Relaxed surfaces of RuZn6 (Fm-3m)

Miller indices refer to the conventional cell with roughly a = 7.6 Å. A slab's termination, or an adsorbate's site, needn't be the most stable one. Unless it was free, the lattice is the bulk crystal's, which may come from another functional.

A (111) slab (4 Ru and 24 Zn atoms), relaxed in r2SCAN with the first 14 atoms held:
28
Lattice="5.282 0 0 -2.641 4.5743 0 0 0 29.5145" pbc="T T F"
Zn 0 1.525 11.523
Zn -1.32 3.812 11.523
Zn 1.32 3.812 11.523
Zn 1.32 0.762 13.679
Zn 3.961 0.762 13.679
Ru 0 3.05 13.679
Zn 2.641 3.05 13.679
Zn 2.641 0 15.835
Zn -1.32 2.287 15.835
Zn 1.32 2.287 15.835
Zn 0 1.525 17.992
Ru 2.641 1.525 17.992
Zn -1.32 3.812 17.992
Zn 1.32 3.812 17.992
Zn 1.331 0.769 7.167
Zn 3.951 0.769 7.167
Zn 2.641 3.037 7.167
Ru 0 0 9.381
Zn 2.641 0.007 9.377
Zn 1.326 2.284 9.377
Zn 3.956 2.284 9.377
Zn 1.341 0.774 20.18
Zn 3.941 0.774 20.18
Zn 2.641 3.026 20.18
Ru 0 0 22.12
Zn -1.301 2.298 22.472
Zn 1.301 2.298 22.472
Zn 0 4.552 22.472

A (111) slab (8 Ru and 48 Zn atoms), relaxed in r2SCAN with the first 34 atoms held:
56
Lattice="5.282 0 0 0 9.1486 0 0 0 31.6708" pbc="T T F"
Zn 0 1.525 11.523
Zn 1.32 3.812 11.523
Zn 3.961 3.812 11.523
Zn 2.641 6.099 11.523
Zn 1.32 8.386 11.523
Zn 3.961 8.386 11.523
Zn 1.32 0.762 13.679
Zn 3.961 0.762 13.679
Ru 0 3.05 13.679
Zn 2.641 3.05 13.679
Zn 1.32 5.337 13.679
Zn 3.961 5.337 13.679
Zn 0 7.624 13.679
Ru 2.641 7.624 13.679
Zn 2.641 0 15.835
Zn 1.32 2.287 15.835
Zn 3.961 2.287 15.835
Zn 0 4.574 15.835
Zn 1.32 6.861 15.835
Zn 3.961 6.861 15.835
Zn 0 1.525 17.992
Ru 2.641 1.525 17.992
Zn 1.32 3.812 17.992
Zn 3.961 3.812 17.992
Ru 0 6.099 17.992
Zn 2.641 6.099 17.992
Zn 1.32 8.386 17.992
Zn 3.961 8.386 17.992
Zn 1.32 0.762 20.148
Zn 3.961 0.762 20.148
Zn 2.641 3.05 20.148
Zn 1.32 5.337 20.148
Zn 3.961 5.337 20.148
Zn 0 7.624 20.148
Zn 0 6.282 6.96
Zn 1.343 8.491 7.301
Zn 3.939 8.491 7.301
Zn 0 4.54 9.048
Zn 1.331 2.302 9.153
Zn 3.951 2.302 9.153
Zn 1.314 6.767 9.34
Zn 3.968 6.767 9.34
Zn 2.641 0.099 9.381
Ru 2.641 4.549 9.55
Ru 0 9.147 9.485
Ru 2.641 4.602 22.208
Zn 1.313 6.845 22.227
Zn 3.969 6.845 22.227
Zn 2.641 0.089 22.27
Ru 0 9.14 22.284
Zn 1.308 2.342 22.54
Zn 3.974 2.342 22.54
Zn 0 4.537 22.547
Zn 2.641 5.967 24.312
Zn 1.345 8.397 24.358
Zn 3.937 8.397 24.358

A (110) slab (4 Ru and 24 Zn atoms), relaxed in r2SCAN:
28
Lattice="5.282 0 0 0 7.4698 0 0 0 24.9839" pbc="T T F"
Zn 1.304 1.973 7.308
Zn 3.978 1.973 7.308
Zn 0 3.969 8.308
Zn 0 0.004 8.434
Ru 2.641 3.578 8.705
Zn 1.344 5.618 9.641
Zn 3.938 5.618 9.641
Zn 1.294 1.838 9.924
Zn 3.987 1.838 9.924
Zn 2.641 7.372 11.139
Zn 2.641 3.725 11.189
Ru 0 7.449 11.195
Zn 1.293 5.533 12.428
Zn 3.989 5.533 12.428
Zn 1.348 1.798 12.556
Zn 3.933 1.798 12.556
Zn 0 3.637 13.845
Ru 2.641 3.714 13.789
Zn 0 7.46 13.795
Zn 1.347 5.572 15.06
Zn 3.935 5.572 15.06
Zn 1.297 1.884 15.343
Zn 3.985 1.884 15.343
Ru 0 7.313 16.279
Zn 2.641 3.739 16.55
Zn 2.641 0.234 16.675
Zn 1.337 5.708 17.676
Zn 3.945 5.708 17.676

A (331) slab (12 Ru and 72 Zn atoms), relaxed in r2SCAN:
84
Lattice="5.282 0 0 0 23.0236 0 0 0 24.7022" pbc="T T F"
Zn 4.153 21.301 7.136
Zn 3.542 18.994 7.481
Zn 2.729 0.379 7.858
Zn 0.044 3.06 8.094
Zn 0.028 11.403 8.09
Zn 1.806 20.768 8.069
Zn 1.263 8.924 8.22
Zn 4.075 8.915 8.207
Zn 2.652 14.55 8.17
Ru 2.681 3.026 8.333
Ru 0.016 14.515 8.346
Zn 2.666 10.964 8.601
Zn 1.337 16.738 8.628
Zn 3.995 16.699 8.644
Zn 1.333 5.237 8.715
Zn 4.018 5.232 8.727
Zn 0.153 22.517 8.848
Zn 0.023 18.888 9.505
Zn 2.669 7.294 9.666
Zn 1.38 12.895 9.712
Zn 3.939 12.889 9.711
Zn 1.336 1.518 9.779
Zn 4.056 1.51 9.774
Ru 0.03 7.282 9.845
Ru 2.619 18.776 9.802
Zn 3.953 20.945 10.43
Zn 5.272 15.145 10.64
Zn 1.286 20.883 10.618
Zn 2.675 3.69 10.663
Zn 1.366 9.399 10.749
Zn 3.958 9.409 10.723
Zn 1.301 17.29 11.373
Zn 3.968 17.294 11.36
Ru 0.017 0.003 11.523
Zn 1.368 5.806 11.493
Zn 3.972 5.803 11.471
Zn 2.66 22.991 11.511
Zn 0.018 11.508 11.562
Ru 2.656 11.48 11.598
Zn 1.338 2.126 12.345
Zn 1.336 13.64 12.342
Zn 2.673 19.412 12.307
Zn 3.979 2.115 12.357
Zn 0.032 7.853 12.395
Zn 3.977 13.625 12.361
Ru 0.015 15.785 13.104
Zn 2.659 15.757 13.14
Ru 2.658 4.238 13.179
Zn 0.019 4.274 13.191
Zn 1.331 21.462 13.232
Zn 4.009 21.459 13.209
Zn 1.327 9.97 13.342
Zn 3.942 9.975 13.329
Zn 0.034 0.551 14.039
Zn 1.317 17.856 13.979
Zn 4.007 17.866 13.953
Zn 3.927 6.382 14.084
Zn 2.631 12.12 14.063
Zn 1.312 6.32 14.272
Zn 1.415 2.731 14.928
Zn 3.977 2.723 14.923
Ru 5.26 8.488 14.9
Ru 2.671 19.983 14.857
Zn 1.298 14.376 14.992
Zn 4.021 14.37 14.99
Zn 0.028 19.971 15.036
Zn 2.664 8.377 15.197
Zn 2.794 4.748 15.855
Zn 1.377 22.033 15.976
Zn 3.974 22.028 15.987
Zn 3.978 10.526 16.074
Zn 1.354 10.566 16.058
Zn 0.025 16.3 16.101
Ru 0.04 1.215 16.37
Ru 2.657 12.749 16.356
Zn 0.011 12.715 16.532
Zn 1.434 18.35 16.495
Zn 3.904 18.341 16.483
Zn 2.685 1.181 16.608
Zn 4.447 6.497 16.633
Zn 2.669 15.862 16.612
Zn 0.088 3.862 16.844
Zn 0.901 8.27 17.221
Zn 1.512 5.963 17.567

A (210) slab (14 Ru and 84 Zn atoms), relaxed in r2SCAN with the first 42 atoms held:
98
Lattice="9.1486 0 0 -3.0495 13.638 0 0 0 25.277" pbc="T T F"
Zn 3.812 2.387 10.551
Zn 8.386 2.387 10.551
Zn 0.762 5.796 10.551
Zn 5.337 5.796 10.551
Zn 2.287 9.206 10.551
Zn 6.861 9.206 10.551
Zn -0.762 12.615 10.551
Zn 3.812 12.615 10.551
Ru 0 0 11.386
Zn 4.574 0 11.386
Zn 6.099 3.409 11.386
Zn -1.525 6.819 11.386
Ru 3.05 6.819 11.386
Zn 0 10.228 11.386
Zn 2.287 1.023 12.221
Zn 6.861 1.023 12.221
Zn -0.762 4.432 12.221
Zn 3.812 4.432 12.221
Zn 0.762 7.842 12.221
Zn 5.337 7.842 12.221
Zn -2.287 11.251 12.221
Zn 2.287 11.251 12.221
Zn 0 2.046 13.056
Ru 4.574 2.046 13.056
Zn 1.525 5.455 13.056
Ru -1.525 8.865 13.056
Zn 3.05 8.865 13.056
Zn 4.574 12.274 13.056
Zn 2.287 3.069 13.891
Zn 6.861 3.069 13.891
Zn -0.762 6.478 13.891
Zn 3.812 6.478 13.891
Zn 0.762 9.888 13.891
Zn 5.337 9.888 13.891
Zn -2.287 13.297 13.891
Zn 2.287 13.297 13.891
Zn 3.05 0.682 14.726
Ru 0 4.091 14.726
Zn 4.574 4.091 14.726
Zn 6.099 7.501 14.726
Zn -1.525 10.91 14.726
Ru 3.05 10.91 14.726
Zn 7.582 0.702 6.704
Zn 1.482 7.521 6.704
Zn 0.927 1.712 7.121
Zn 2.391 4.99 7.128
Zn 3.976 8.531 7.121
Zn 5.441 11.809 7.128
Zn 5.159 1.786 7.218
Zn -0.94 8.605 7.218
Zn 7.511 2.878 7.992
Zn -0.186 6.12 7.993
Zn 1.412 9.697 7.992
Zn 2.864 12.939 7.993
Ru 2.987 2.755 8.233
Ru 6.037 9.574 8.233
Zn 3.639 0.237 8.629
Zn 5.297 3.951 8.628
Zn 6.689 7.056 8.629
Zn -0.802 10.77 8.628
Zn 0.7 3.776 8.829
Zn 3.749 10.595 8.829
Zn 8.347 0.359 8.96
Zn 2.248 7.178 8.96
Zn 1.507 1.35 9.705
Zn 3.046 4.793 9.709
Zn 4.556 8.169 9.705
Zn 6.096 11.612 9.709
Ru 7.597 4.785 9.767
Ru 1.498 11.604 9.767
Zn 5.331 1.707 15.497
Zn 2.238 5.231 15.509
Zn -0.768 8.526 15.497
Zn 5.287 12.05 15.509
Zn 0.735 1.651 15.632
Zn 6.877 5.099 15.55
Zn 3.785 8.47 15.632
Zn 0.778 11.918 15.55
Ru 4.574 6.125 16.265
Ru -1.525 12.944 16.265
Zn 7.735 2.826 16.648
Zn 1.636 9.645 16.648
Zn -0.011 5.968 16.674
Zn 3.039 12.787 16.674
Zn 1.203 3.538 17.163
Zn 4.252 10.357 17.163
Zn 8.336 0.428 17.332
Zn 2.237 7.247 17.332
Zn 3.714 0.042 17.442
Zn 6.764 6.861 17.442
Zn 5.543 3.968 17.479
Zn -0.556 10.787 17.479
Ru 5.911 1.415 17.752
Ru -0.188 8.234 17.752
Zn 3.176 4.9 17.919
Zn 6.226 11.719 17.919
Zn 3.552 2.423 18.07
Zn 6.602 9.242 18.07

A (111) slab (16 Ru and 96 Zn atoms), relaxed in r2SCAN:
112
Lattice="9.1486 0 0 0 10.5639 0 0 0 31.6708" pbc="T T F"
Zn 4.458 0.092 7.41
Zn 6.857 1.386 7.387
Zn 6.857 4.08 7.387
Zn 4.458 5.374 7.41
Zn 6.857 6.668 7.387
Zn 6.857 9.362 7.387
Zn 0.793 1.4 9.125
Zn 3.01 2.733 9.107
Zn 0.793 4.066 9.125
Zn 0.793 6.682 9.125
Zn 3.01 8.015 9.107
Zn 0.793 9.348 9.125
Ru 7.581 2.733 9.423
Ru 7.581 8.015 9.423
Ru 3.061 0.092 9.479
Zn 7.76 0.092 9.481
Zn 5.243 1.481 9.519
Zn 5.243 3.986 9.519
Ru 3.061 5.374 9.479
Zn 7.76 5.374 9.481
Zn 5.243 6.762 9.519
Zn 5.243 9.268 9.519
Zn 2.259 1.422 11.503
Zn 0.002 2.733 11.48
Zn 2.259 4.044 11.503
Zn 2.259 6.704 11.503
Zn 0.002 8.015 11.48
Zn 2.259 9.326 11.503
Zn 4.556 0.092 11.604
Zn 6.883 1.403 11.564
Zn 6.883 4.063 11.564
Zn 4.556 5.374 11.604
Zn 6.883 6.685 11.564
Zn 6.883 9.345 11.564
Zn 1.521 0.092 13.7
Ru 6.094 0.092 13.718
Zn 3.792 1.411 13.714
Zn 8.38 1.42 13.704
Ru 1.51 2.733 13.662
Zn 6.087 2.733 13.686
Zn 8.38 4.046 13.704
Zn 3.792 4.055 13.714
Zn 1.521 5.374 13.7
Ru 6.094 5.374 13.718
Zn 3.792 6.693 13.714
Zn 8.38 6.702 13.704
Ru 1.51 8.015 13.662
Zn 6.087 8.015 13.686
Zn 3.792 9.337 13.714
Zn 8.38 9.328 13.704
Zn 3.035 2.733 15.85
Zn 3.035 8.015 15.85
Zn 7.629 0.092 15.856
Zn 0.758 1.413 15.853
Zn 5.332 1.413 15.853
Zn 0.758 4.054 15.853
Zn 5.332 4.054 15.853
Zn 7.629 5.374 15.856
Zn 0.758 6.695 15.853
Zn 5.332 6.695 15.853
Zn 0.758 9.335 15.853
Zn 5.332 9.335 15.853
Ru 0.005 0.092 18.044
Zn 4.577 0.092 18.021
Zn 2.284 1.405 18.002
Zn 6.872 1.414 17.992
Ru 4.57 2.733 17.988
Zn 9.143 2.733 18.006
Zn 2.284 4.061 18.002
Zn 6.872 4.052 17.992
Ru 0.005 5.374 18.044
Zn 4.577 5.374 18.021
Zn 2.284 6.687 18.002
Zn 6.872 6.696 17.992
Ru 4.57 8.015 17.988
Zn 9.143 8.015 18.006
Zn 2.284 9.343 18.002
Zn 6.872 9.334 17.992
Zn 3.781 1.422 20.142
Zn 6.108 2.733 20.102
Zn 3.781 4.044 20.142
Zn 3.781 6.704 20.142
Zn 6.108 8.015 20.102
Zn 3.781 9.326 20.142
Zn 1.513 0.092 20.227
Zn 8.405 1.403 20.204
Zn 8.405 4.063 20.204
Zn 1.513 5.374 20.227
Zn 8.405 6.685 20.204
Zn 8.405 9.345 20.204
Zn 5.421 1.345 22.187
Zn 2.904 2.733 22.225
Ru 7.603 2.733 22.227
Zn 5.421 4.122 22.187
Zn 5.421 6.627 22.187
Zn 2.904 8.015 22.225
Ru 7.603 8.015 22.227
Zn 5.421 9.403 22.187
Ru 3.083 0.092 22.283
Ru 3.083 5.374 22.283
Zn 7.654 0.092 22.599
Zn 0.723 1.425 22.581
Zn 0.723 4.041 22.581
Zn 7.654 5.374 22.599
Zn 0.723 6.707 22.581
Zn 0.723 9.323 22.581
Zn 3.807 1.439 24.319
Zn 6.206 2.733 24.296
Zn 3.807 4.027 24.319
Zn 3.807 6.721 24.319
Zn 6.206 8.015 24.296
Zn 3.807 9.309 24.319
